Relaxed crystal structures

Lu2AgGa3 (P3m1), relaxed in r2SCAN:
{"group": "P3m1", "cell": {"a": 4.413, "c": 7.012}, "sites": [["Lu", "1a", 0, 0, 0], ["Lu", "1a", 0, 0, 0.4821], ["Ag", "1b", "1/3", "2/3", 0.2023], ["Ga", "1b", "1/3", "2/3", 0.7877], ["Ga", "1c", "2/3", "1/3", 0.2756], ["Ga", "1c", "2/3", "1/3", 0.6884]]}

LuRu2Ga (Fm-3m), relaxed in r2SCAN:
{"group": "Fm-3m", "cell": {"a": 6.311}, "sites": [["Lu", "4a", 0, 0, 0], ["Ga", "4b", 0.5, 0.5, 0.5], ["Ru", "8c", 0.25, 0.25, 0.25]]}

Lu2Nb4Ga3C3 (Cmcm), relaxed in r2SCAN:
{"group": "Cmcm", "cell": {"a": 9.648, "b": 5.582, "c": 13.825}, "sites": [["Lu", "8f", 0, 0.3396, 0.1097], ["Nb", "16h", 0.338, 0.3281, 0.0822], ["Ga", "4c", 0, 0.7989, 0.25], ["Ga", "8g", 0.2676, 0.5978, 0.25], ["C", "4a", 0, 0, 0], ["C", "8e", 0.3298, 0, 0]]}

Lu2Mo4Ga3C3 (Cmcm), relaxed in r2SCAN:
{"group": "Cmcm", "cell": {"a": 9.489, "b": 5.432, "c": 13.431}, "sites": [["Lu", "8f", 0, 0.339, 0.1159], ["Mo", "16h", 0.3387, 0.3292, 0.0782], ["Ga", "4c", 0, 0.8108, 0.25], ["Ga", "8g", 0.2613, 0.5878, 0.25], ["C", "4a", 0, 0, 0], ["C", "8e", 0.3304, 0, 0]]}

Lu2Hf4Ga3C3 (Cmcm), relaxed in r2SCAN:
{"group": "Cmcm", "cell": {"a": 9.954, "b": 5.746, "c": 14.151}, "sites": [["Lu", "8f", 0, 0.3362, 0.106], ["Hf", "16h", 0.3356, 0.3299, 0.0844], ["Ga", "4c", 0, 0.7819, 0.25], ["Ga", "8g", 0.2728, 0.6038, 0.25], ["C", "4a", 0, 0, 0], ["C", "8e", 0.3301, 0, 0]]}

Lu2Hf4Ga3N3 (Cmcm), relaxed in r2SCAN:
{"group": "Cmcm", "cell": {"a": 9.794, "b": 5.667, "c": 13.89}, "sites": [["Lu", "8f", 0, 0.3377, 0.1039], ["Hf", "16h", 0.3361, 0.3296, 0.0849], ["Ga", "4c", 0, 0.766, 0.25], ["Ga", "8g", 0.285, 0.6168, 0.25], ["N", "4a", 0, 0, 0], ["N", "8e", 0.3326, 0, 0]]}

Lu2Ti4Ga3N3 (Cmcm), relaxed in PBEsol:
{"group": "Cmcm", "cell": {"a": 9.302, "b": 5.381, "c": 13.249}, "sites": [["Lu", "8f", 0, 0.3383, 0.1105], ["Ti", "16h", 0.3365, 0.3299, 0.0779], ["Ga", "4c", 0, 0.8024, 0.25], ["Ga", "8g", 0.2656, 0.5975, 0.25], ["N", "4a", 0, 0, 0], ["N", "8e", 0.3313, 0, 0]]}

Lu4Nb5Mo3Ga6C6 (Cm), relaxed in PBEsol:
{"group": "Cm", "cell": {"a": 5.525, "b": 9.554, "c": 13.573, "beta": 89.99}, "sites": [["C", "2a", 0, 0, 0], ["C", "4b", 0.0175, 0.3335, -0.0005], ["Lu", "2a", 0.3402, 0, 0.1078], ["Nb", "4b", 0.3488, 0.3298, 0.0823], ["Ga", "2a", 0.816, 0, 0.2506], ["Ga", "4b", 0.6126, 0.2656, 0.2527], ["Lu", "2a", 0.3462, 0, 0.3901], ["Nb", "4b", 0.3467, 0.3335, 0.4216], ["C", "2a", 0.0221, 0, 0.5049], ["C", "4b", 0.0093, 0.3337, 0.5041], ["Mo", "2a", 0.6764, 0, 0.5784], ["Mo", "4b", 0.6827, 0.3354, 0.5847], ["Ga", "2a", 0.3764, 0, 0.7343], ["Ga", "4b", 0.3266, 0.3506, 0.7354], ["Nb", "2a", 0.6735, 0, 0.9147], ["Lu", "4b", 0.6811, 0.3363, 0.8964]]}

Lu2Hf2Ti2Ga3N3 (Cmc21), relaxed in r2SCAN:
{"group": "Cmc2_1", "cell": {"a": 9.586, "b": 5.548, "c": 13.623}, "sites": [["N", "4a", 0, 0.0039, 0], ["N", "8b", 0.3324, -0.0017, -0.0004], ["Lu", "4a", 0, 0.3372, 0.1091], ["Hf", "8b", 0.3358, 0.3299, 0.0863], ["Ga", "4a", 0, 0.79, 0.2591], ["Ga", "8b", 0.272, 0.6038, 0.2588], ["Lu", "4a", 0, 0.3393, 0.3942], ["Ti", "8b", 0.337, 0.3293, 0.4232]]}

LuIr3Ga2 (P6/mmm), relaxed in PBEsol:
{"group": "P6/mmm", "cell": {"a": 5.456, "c": 3.866}, "sites": [["Lu", "1a", 0, 0, 0], ["Ga", "2c", "1/3", "2/3", 0], ["Ir", "3g", 0.5, 0, 0.5]]}

Lu2HfTi3Ga3N3 (Cm), relaxed in r2SCAN:
{"group": "Cm", "cell": {"a": 5.477, "b": 9.466, "c": 13.51, "beta": 89.98}, "sites": [["N", "2a", 0.003, 0, 0], ["N", "4b", -0.0029, 0.3324, -0.0006], ["Lu", "2a", 0.3359, 0, 0.1119], ["Hf", "4b", 0.3283, 0.3358, 0.0891], ["Ga", "2a", 0.7982, 0, 0.2644], ["Ga", "4b", 0.5986, 0.2682, 0.264], ["Lu", "2a", 0.3383, 0, 0.4009], ["Ti", "4b", 0.3289, 0.3364, 0.4315], ["N", "2a", -0.0006, 0, 0.5088], ["N", "4b", -0.001, 0.3309, 0.5087], ["Lu", "2a", 0.66, 0, 0.6164], ["Ti", "4b", 0.6689, 0.3363, 0.5853], ["Ga", "2a", 0.1987, 0, 0.7544], ["Ga", "4b", 0.3993, 0.2675, 0.7543], ["Lu", "2a", 0.6609, 0, 0.8922], ["Ti", "4b", 0.6693, 0.3365, 0.9227]]}

Lu2Zr4Ga3N3 (Cmcm), relaxed in r2SCAN:
{"group": "Cmcm", "cell": {"a": 9.923, "b": 5.736, "c": 14.035}, "sites": [["Lu", "8f", 0, 0.3374, 0.1004], ["Zr", "16h", 0.3351, 0.331, 0.0851], ["Ga", "4c", 0, 0.7528, 0.25], ["Ga", "8g", 0.2929, 0.6254, 0.25], ["N", "4a", 0, 0, 0], ["N", "8e", 0.3356, 0, 0]]}
